Relaxed crystal structures

Zn3Al2Te6 (C2), relaxed in r2SCAN:
{"group": "C2", "cell": {"a": 13.623, "b": 6.037, "c": 8.536, "beta": 109.34}, "sites": [["Zn", "2b", 0, 0, 0.5], ["Zn", "4c", 0.3391, 0.033, 0.6755], ["Al", "4c", 0.1659, 0.5373, 0.8361], ["Te", "4c", 0.159, 0.266, 0.0764], ["Te", "4c", 0.0023, 0.7913, 0.7692], ["Te", "4c", 0.1666, 0.2783, 0.5828]]}
